Relaxed surfaces of CoLi7O16 (C2/m)

Miller indices refer to the conventional cell with roughly a = 9.5 Å, b = 5.5 Å, c = 7.8 Å, beta = 89.4°. A slab's termination, or an adsorbate's site, needn't be the most stable one. Unless it was free, the lattice is the bulk crystal's, which may come from another functional.

A (010) slab (8 Co, 56 Li and 128 O atoms), relaxed in r2SCAN with the first 112 atoms held:
192
Lattice="9.5327 0 0 0.2155 15.4989 0 0 0 28.3151" pbc="T T F"
O 5.201 2.374 11.235
O 4.44 5.375 11.235
O 5.309 10.124 11.235
O 4.547 13.125 11.235
Li 2.361 1.89 11.305
Li 7.128 1.89 11.308
Li 2.513 5.86 11.308
Li 7.279 5.86 11.305
Li 2.469 9.639 11.305
Li 7.235 9.639 11.308
Li 2.62 13.609 11.308
Li 7.387 13.609 11.305
O 9.129 1.314 11.447
O 0.434 2.374 11.378
O 9.206 5.375 11.378
O 0.512 6.436 11.447
O 9.236 9.063 11.447
O 0.542 10.124 11.378
O 9.314 13.125 11.378
O 0.62 14.185 11.447
Co 0 0 12.732
Li 4.766 0 12.732
O 1.829 0.491 12.732
O 6.782 0.517 12.732
O 2.903 3.36 12.732
O 7.611 3.398 12.732
Li 0.054 3.875 12.732
Li 4.82 3.875 12.732
O 2.03 4.351 12.732
O 6.737 4.389 12.732
O 2.859 7.233 12.732
O 7.811 7.258 12.732
Co 0.108 7.749 12.732
Li 4.874 7.749 12.732
O 1.937 8.241 12.732
O 6.89 8.266 12.732
O 3.011 11.11 12.732
O 7.719 11.148 12.732
Li 0.162 11.624 12.732
Li 4.928 11.624 12.732
O 2.137 12.101 12.732
O 6.845 12.139 12.732
O 2.966 14.982 12.732
O 7.919 15.008 12.732
O 9.129 1.314 14.017
O 0.512 6.436 14.017
O 9.236 9.063 14.017
O 0.62 14.185 14.017
O 0.434 2.374 14.086
O 9.206 5.375 14.086
O 0.542 10.124 14.086
O 9.314 13.125 14.086
Li 2.361 1.89 14.159
Li 7.128 1.89 14.156
O 5.201 2.374 14.229
O 4.44 5.375 14.229
Li 2.513 5.86 14.156
Li 7.279 5.86 14.159
Li 2.469 9.639 14.159
Li 7.235 9.639 14.156
O 5.309 10.124 14.229
O 4.547 13.125 14.229
Li 2.62 13.609 14.156
Li 7.387 13.609 14.159
O 4.362 1.314 14.298
O 5.278 6.436 14.298
O 4.47 9.063 14.298
O 5.386 14.185 14.298
Li 0 0 15.583
Co 4.766 0 15.583
O 2.015 0.517 15.583
O 6.595 0.491 15.583
O 2.844 3.398 15.583
O 7.669 3.36 15.583
Li 0.054 3.875 15.583
Li 4.82 3.875 15.583
O 1.971 4.389 15.583
O 6.796 4.351 15.583
O 7.625 7.233 15.583
O 3.045 7.258 15.583
Li 0.108 7.749 15.583
Co 4.874 7.749 15.583
O 6.703 8.241 15.583
O 2.123 8.266 15.583
O 2.952 11.148 15.583
O 7.777 11.11 15.583
Li 0.162 11.624 15.583
Li 4.928 11.624 15.583
O 2.079 12.139 15.583
O 6.904 12.101 15.583
O 3.153 15.008 15.583
O 7.733 14.982 15.583
O 4.362 1.314 16.868
O 5.201 2.374 16.937
O 4.44 5.375 16.937
O 5.278 6.436 16.868
O 4.47 9.063 16.868
O 5.309 10.124 16.937
O 4.547 13.125 16.937
O 5.386 14.185 16.868
Li 2.361 1.89 17.007
Li 7.128 1.89 17.01
Li 2.513 5.86 17.01
Li 7.279 5.86 17.007
Li 2.469 9.639 17.007
Li 7.235 9.639 17.01
Li 2.62 13.609 17.01
Li 7.387 13.609 17.007
O 0.434 2.374 17.08
O 9.206 5.375 17.08
O 0.542 10.124 17.08
O 9.314 13.125 17.08
O 6.807 0.496 7.021
O 2.942 15.003 7.021
Li 4.766 0 7.133
O 1.762 0.451 7.094
O 7.986 15.048 7.094
Co 0 0 7.367
O 9.069 1.638 7.952
O 0.679 13.861 7.952
O 0.472 2.491 8.406
O 9.276 13.008 8.406
Li 2.345 1.867 8.524
Li 7.056 1.891 8.459
O 5.164 2.392 8.516
O 4.584 13.106 8.516
Li 2.692 13.608 8.459
Li 7.403 13.632 8.524
O 4.343 1.311 8.586
O 5.406 14.188 8.586
O 2.834 3.481 9.746
O 6.914 12.018 9.746
O 7.638 3.447 9.752
O 2.11 12.052 9.752
Co 4.766 0 9.88
O 1.985 0.509 9.887
O 6.602 0.508 9.87
Li 4.829 3.795 9.905
O 6.774 4.431 9.928
O 2.974 11.068 9.928
Li 4.919 11.704 9.905
O 3.147 14.991 9.87
O 7.763 14.99 9.887
Li 0 0 10.038
Li 0.07 3.755 9.958
O 1.961 4.452 9.966
O 7.787 11.047 9.966
Li 9.678 11.744 9.958
O 4.359 1.307 11.167
O 5.389 14.192 11.167
O 5.326 6.339 11.373
O 4.423 9.16 11.373
O 9.081 1.411 16.942
O 0.667 14.088 16.942
O 0.515 6.443 17.148
O 9.233 9.056 17.148
O 2.914 3.297 18.35
Li 4.874 7.749 18.278
O 6.835 12.201 18.35
O 7.632 3.319 18.386
Li 4.804 3.995 18.358
Li 9.578 3.955 18.41
O 2.889 7.24 18.428
O 7.805 7.242 18.445
Co 0.108 7.749 18.436
O 1.943 8.257 18.445
O 6.859 8.259 18.428
Li 0.171 11.544 18.41
Li 4.944 11.504 18.358
O 2.116 12.18 18.386
O 2.04 4.268 18.571
O 6.769 4.303 18.562
O 2.979 11.196 18.562
O 7.708 11.231 18.571
O 0.531 6.438 19.729
O 9.217 9.061 19.729
O 9.242 5.357 19.799
Li 2.53 5.882 19.792
Li 7.219 9.617 19.792
O 0.506 10.142 19.799
O 4.403 5.259 19.91
Li 7.351 5.859 19.856
Li 2.397 9.64 19.856
O 5.345 10.24 19.91
O 5.338 6.112 20.364
O 4.41 9.387 20.364
Co 4.874 7.749 20.95
O 3.112 7.299 21.222
Li 0.108 7.749 21.182
O 6.637 8.2 21.222
O 7.601 7.254 21.294
O 2.147 8.245 21.294

A (110) slab (6 Co, 42 Li and 96 O atoms), relaxed in r2SCAN with the first 64 atoms held:
144
Lattice="5.554 0 0 0.1849 15.4993 0 0 0 29.1449" pbc="T T F"
O 2.893 0.577 11.923
O 2.855 4.449 11.873
O 2.985 8.326 11.923
O 2.947 12.198 11.873
O 5.567 1.374 12.019
O 0.115 5.435 11.971
O 5.659 9.124 12.019
O 0.207 13.185 11.971
O 3.604 3.461 12.328
O 3.697 11.211 12.328
O 0.768 2.437 12.383
O 3.777 7.322 12.404
O 0.86 10.187 12.383
O 3.869 15.071 12.404
O 0.799 6.499 12.453
O 0.891 14.249 12.453
Co 5.254 0.07 13.339
Li 2.459 1.96 13.313
Li 5.3 3.945 13.339
Co 5.346 7.819 13.339
Li 2.551 9.709 13.313
Li 5.392 11.694 13.339
Li 2.587 5.93 13.365
Li 2.68 13.679 13.365
O 4.247 1.39 14.225
O 4.34 9.14 14.225
O 1.27 0.568 14.275
O 1.442 4.428 14.35
O 4.278 5.452 14.295
O 1.362 8.317 14.275
O 1.534 12.178 14.35
O 4.371 13.202 14.295
O 4.931 2.454 14.707
O 5.033 6.515 14.659
O 5.024 10.204 14.707
O 5.126 14.265 14.659
O 2.191 3.441 14.805
O 2.153 7.313 14.755
O 2.284 11.19 14.805
O 2.246 15.062 14.755
Li 3.79 0.087 15.786
Li 0.994 1.977 15.762
Li 3.837 3.962 15.786
Li 1.125 5.947 15.809
Li 3.883 7.837 15.786
Li 1.086 9.727 15.762
Li 3.929 11.712 15.786
Li 1.218 13.697 15.809
O 5.52 0.611 16.817
O 5.482 4.484 16.766
O 5.612 8.361 16.817
O 5.574 12.233 16.766
O 2.64 1.409 16.913
O 2.742 5.47 16.864
O 2.732 9.159 16.913
O 2.834 13.22 16.864
O 0.677 3.496 17.222
O 0.77 11.245 17.222
O 3.395 2.472 17.276
O 3.426 6.534 17.346
O 0.849 7.357 17.297
O 3.487 10.222 17.276
O 3.518 14.284 17.346
O 0.942 15.106 17.297
O 0.366 0.507 7.065
O 3 1.295 7.139
O 3.188 5.428 7.093
O 0.458 8.257 7.066
O 3.092 9.045 7.139
O 3.281 13.177 7.093
O 3.718 2.324 7.459
O 1.219 7.297 7.496
O 3.81 10.074 7.459
O 1.312 15.047 7.496
O 3.78 6.468 7.561
O 3.873 14.217 7.561
Li 2.821 3.895 8.444
Li 2.913 11.645 8.444
Co 2.641 0.025 8.483
Li 5.36 1.808 8.496
Li 5.584 5.979 8.516
Co 2.733 7.775 8.483
Li 5.452 9.557 8.496
Li 5.676 13.729 8.516
O 1.615 1.363 9.313
O 1.67 5.331 9.342
O 1.707 9.112 9.313
O 1.763 13.08 9.342
O 4.458 4.398 9.381
O 4.55 12.148 9.382
O 4.184 0.525 9.457
O 4.276 8.275 9.457
O 2.302 2.47 9.767
O 2.403 6.433 9.756
O 2.395 10.219 9.767
O 2.495 14.183 9.756
O 5.156 3.385 9.865
O 5.09 7.268 9.915
O 5.248 11.135 9.865
O 5.183 15.017 9.915
Li 1.246 3.927 10.83
Li 1.339 11.676 10.83
Li 1.197 0.04 10.863
Li 3.873 1.957 10.871
Li 4.031 5.913 10.912
Li 1.289 7.79 10.863
Li 3.965 9.706 10.871
Li 4.123 13.663 10.912
Co 2.305 0.118 18.222
Li 5.104 1.965 18.18
Co 2.398 7.868 18.222
Li 5.196 9.715 18.18
Li 2.317 3.984 18.272
Li 5.225 6.005 18.323
Li 2.409 11.734 18.272
Li 5.317 13.755 18.323
O 1.224 1.391 19.13
O 1.316 9.141 19.129
O 3.811 0.636 19.213
O 4.071 4.433 19.218
O 3.903 8.385 19.213
O 4.163 12.182 19.219
O 1.256 5.469 19.308
O 1.349 13.219 19.308
O 2 6.645 19.633
O 2.092 14.394 19.633
O 1.876 2.48 19.75
O 4.858 3.487 19.715
O 1.968 10.229 19.75
O 4.95 11.237 19.715
O 4.617 7.313 19.835
O 4.709 15.062 19.835
Li 0.641 0.072 20.306
Li 0.733 7.822 20.306
Li 3.558 2.156 20.368
Li 3.525 5.892 20.39
Li 3.651 9.905 20.369
Li 3.618 13.642 20.391
Li 1.059 3.998 20.49
Li 1.151 11.748 20.49
O 2.833 4.417 21.536
O 2.924 12.167 21.536
O 3.667 3.489 21.901
O 3.758 11.239 21.901

A (111) slab (6 Co, 42 Li and 96 O atoms), relaxed in r2SCAN with the first 52 atoms held:
144
Lattice="5.554 0 0 0.4851 18.2714 0 0 0 26.1646" pbc="T T F"
O 0.228 1.892 10.833
O 3.248 11.027 10.833
O 4.64 7.184 11.181
O 2.105 16.32 11.181
O 3.042 2.672 11.444
O 0.507 11.808 11.444
Li 2.673 0.681 11.801
Li 4.183 5.248 11.801
Li 5.693 9.816 11.801
Li 1.648 14.384 11.801
O 5.324 7.825 12.158
O 2.79 16.96 12.158
O 3.726 3.313 12.421
O 1.192 12.448 12.421
O 1.15 4.033 12.82
Li 1.387 6.857 12.793
O 2.584 8.605 12.769
O 4.169 13.169 12.82
Li 4.406 15.993 12.793
O 5.603 17.741 12.769
O 4.369 0.548 12.914
Li 5.514 2.343 12.886
O 1.834 9.683 12.914
Li 2.98 11.479 12.886
O 0.359 5.139 12.952
O 3.378 14.275 12.952
O 1.651 1.441 13.416
O 4.671 10.577 13.416
O 3.032 5.761 13.461
O 0.498 14.897 13.461
Co 2.719 3.953 13.876
Li 4.229 8.521 13.876
Co 5.739 13.088 13.876
Li 1.695 17.656 13.876
O 2.406 2.144 14.292
O 3.787 6.464 14.337
O 5.426 11.28 14.292
O 1.253 15.6 14.337
O 5.08 2.767 14.801
O 1.07 7.358 14.839
O 2.546 11.902 14.801
O 4.09 16.493 14.839
O 4.289 3.872 14.933
Li 5.478 5.562 14.867
O 1.755 13.008 14.933
Li 2.944 14.698 14.867
Li 4.052 1.048 14.96
O 0.32 8.436 14.984
Li 1.518 10.184 14.96
O 3.34 17.571 14.984
O 1.713 4.593 15.332
O 4.732 13.729 15.332
O 4.552 0.68 7.023
O 2.017 9.816 7.024
O 0.504 5.294 7.265
O 3.524 14.43 7.265
O 5.366 1.34 7.803
Li 0.135 3.322 7.804
O 2.832 10.476 7.803
Li 3.154 12.458 7.804
Li 1.786 8.029 7.862
Li 4.805 17.164 7.862
O 1.123 5.956 8.216
O 4.143 15.092 8.217
O 1.89 3.216 8.575
O 4.91 12.351 8.575
O 2.485 2.037 8.654
O 4.099 6.6 8.706
O 5.504 11.173 8.654
O 1.565 15.736 8.706
Li 1.367 0.361 8.799
Li 2.949 4.937 8.819
O 3.414 7.771 8.757
Li 4.387 9.497 8.799
Li 0.414 14.073 8.819
O 0.88 16.907 8.757
O 4.591 4.001 9.228
O 0.444 8.34 9.235
O 2.056 13.137 9.228
O 3.463 17.475 9.235
Co 5.649 6.545 9.724
Co 3.114 15.68 9.724
Li 4.098 2.032 9.812
Li 1.563 11.168 9.812
O 5.359 4.736 10.123
O 1.2 9.105 10.119
O 2.825 13.871 10.123
O 4.219 18.24 10.119
O 2.457 5.358 10.646
O 5.477 14.494 10.646
O 0.983 0.814 10.712
Li 2.832 8.162 10.72
O 4.002 9.95 10.712
Li 5.852 17.297 10.72
Li 1.404 3.669 10.848
O 1.666 6.479 10.769
Li 4.424 12.805 10.848
O 4.686 15.615 10.769
O 0.136 0.047 15.548
O 3.155 9.183 15.548
Li 1.253 2.674 15.975
Li 2.721 7.293 16.01
Li 4.273 11.809 15.975
Li 5.741 16.429 16.01
O 2.41 5.231 16.315
O 5.429 14.367 16.315
O 0.833 0.753 16.488
O 3.853 9.889 16.488
Li 4.03 4.207 16.897
O 5.192 5.994 16.945
Li 1.496 13.343 16.897
O 2.657 15.13 16.945
O 3.755 1.391 16.965
O 1.22 10.526 16.965
O 2.989 2.547 17.13
O 4.433 7.067 17.103
Li 5.628 8.875 17.118
O 0.455 11.682 17.13
O 1.899 16.202 17.103
Li 3.093 18.011 17.118
O 1.659 7.904 17.688
O 4.679 17.04 17.688
O 5.502 3.119 17.757
O 2.967 12.254 17.757
Co 5.374 1.265 17.918
Li 1.316 5.759 17.93
Co 2.84 10.401 17.918
Li 4.335 14.894 17.93
O 0.853 3.856 18.475
O 2.429 8.733 18.476
O 3.873 12.992 18.475
O 5.449 17.868 18.476
Li 2.396 2.898 18.921
Li 3.926 7.618 18.944
Li 5.415 12.034 18.921
Li 1.392 16.753 18.944
O 1.239 1.25 19.04
O 4.258 10.386 19.04
O 1.974 0.124 19.108
O 4.993 9.259 19.108
O 3.546 4.713 19.189
O 2.928 5.845 19.211
O 1.012 13.848 19.189
O 5.948 14.981 19.211
